Relaxed structures: In0.5625Ga0.4375As/In0.75Al0.25As0.625Sb0.375 on InAs(001)

Each layer is strained to the substrate's lattice, and an alloy is one quasirandom cell.

A superlattice of the two layers (Al5As41Ga11In32Sb7), relaxed in r2SCAN:
96
Lattice="8.6069 0 0 0 8.6069 0 0 0 35.7071" pbc="T T T"
In 8.564 0.006 0.749
Ga 4.343 4.231 0.727
In 8.573 4.299 0.662
In 4.336 0.088 0.797
As 2.234 4.343 2.066
As 6.377 4.285 2.174
As 2.136 8.54 2.251
As 6.461 0.022 2.359
Ga 2.172 6.383 3.507
In 2.145 2.203 3.629
Ga 6.448 2.216 3.613
Ga 6.432 6.398 3.554
As 0.003 6.344 4.849
As 4.295 6.359 4.877
As 4.412 2.249 5.017
As 8.486 2.257 5.021
Ga 4.336 4.347 6.341
Ga 8.567 4.352 6.342
In 4.336 8.565 6.365
In 8.564 8.555 6.372
As 2.151 4.312 7.614
As 6.449 4.417 7.731
As 2.159 0.006 7.825
As 6.435 8.497 7.94
In 2.174 2.226 9.248
In 2.172 6.394 9.24
Ga 6.435 6.392 9.248
In 6.436 2.216 9.259
As 8.499 6.423 10.611
As 0.006 2.169 10.741
As 4.412 6.334 10.699
As 4.302 2.275 10.829
In 8.575 4.343 12.214
Ga 4.348 4.352 12.212
In 4.341 8.563 12.165
In 8.565 8.555 12.165
As 2.254 4.43 13.584
As 2.151 8.473 13.632
As 6.363 4.312 13.693
As 6.452 8.599 13.743
In 2.181 2.158 14.972
Ga 6.428 2.162 15.024
Ga 2.174 6.44 15.052
Ga 6.438 6.444 15.051
As 4.394 2.138 16.421
As 8.518 2.163 16.36
As 8.594 6.444 16.374
As 4.32 6.463 16.398
In 8.567 0.025 17.911
In 4.341 4.3 17.918
In 8.568 4.283 17.915
In 4.343 8.604 17.955
As 2.147 0.007 19.417
As 2.156 4.291 19.379
As 6.461 0.1 19.538
As 6.45 4.197 19.497
In 2.188 2.17 20.941
Al 6.438 2.174 20.944
In 2.132 6.432 20.909
In 6.487 6.431 20.911
As 8.511 2.184 22.297
As 8.605 6.4 22.427
As 4.414 2.203 22.463
Sb 4.321 6.421 22.654
In 8.566 0.023 23.796
Al 4.352 0.177 23.896
In 8.584 4.248 23.957
Al 4.342 4.136 24.077
Sb 2.211 0.047 25.413
As 2.227 4.226 25.405
Sb 6.406 0.121 25.541
As 6.398 4.158 25.514
In 2.203 6.346 26.985
In 6.417 6.344 27.003
In 2.065 2.234 27.119
Al 6.54 2.264 27.105
As 8.497 2.204 28.602
Sb 4.392 2.201 28.655
Sb 0.001 6.438 28.702
Sb 4.312 6.422 28.799
In 8.555 0.152 30.284
In 8.56 4.182 30.338
In 4.33 0.066 30.421
In 4.329 4.251 30.509
As 2.108 0.077 31.843
As 2.091 4.246 31.885
As 6.478 0.163 31.964
As 6.501 4.162 32
In 2.052 6.472 33.294
In 6.547 6.472 33.305
In 2.158 2.155 33.481
Al 6.456 2.161 33.474
As 8.504 2.126 34.875
As 4.406 2.233 34.941
Sb 4.307 6.392 34.933
As 8.598 6.485 34.908
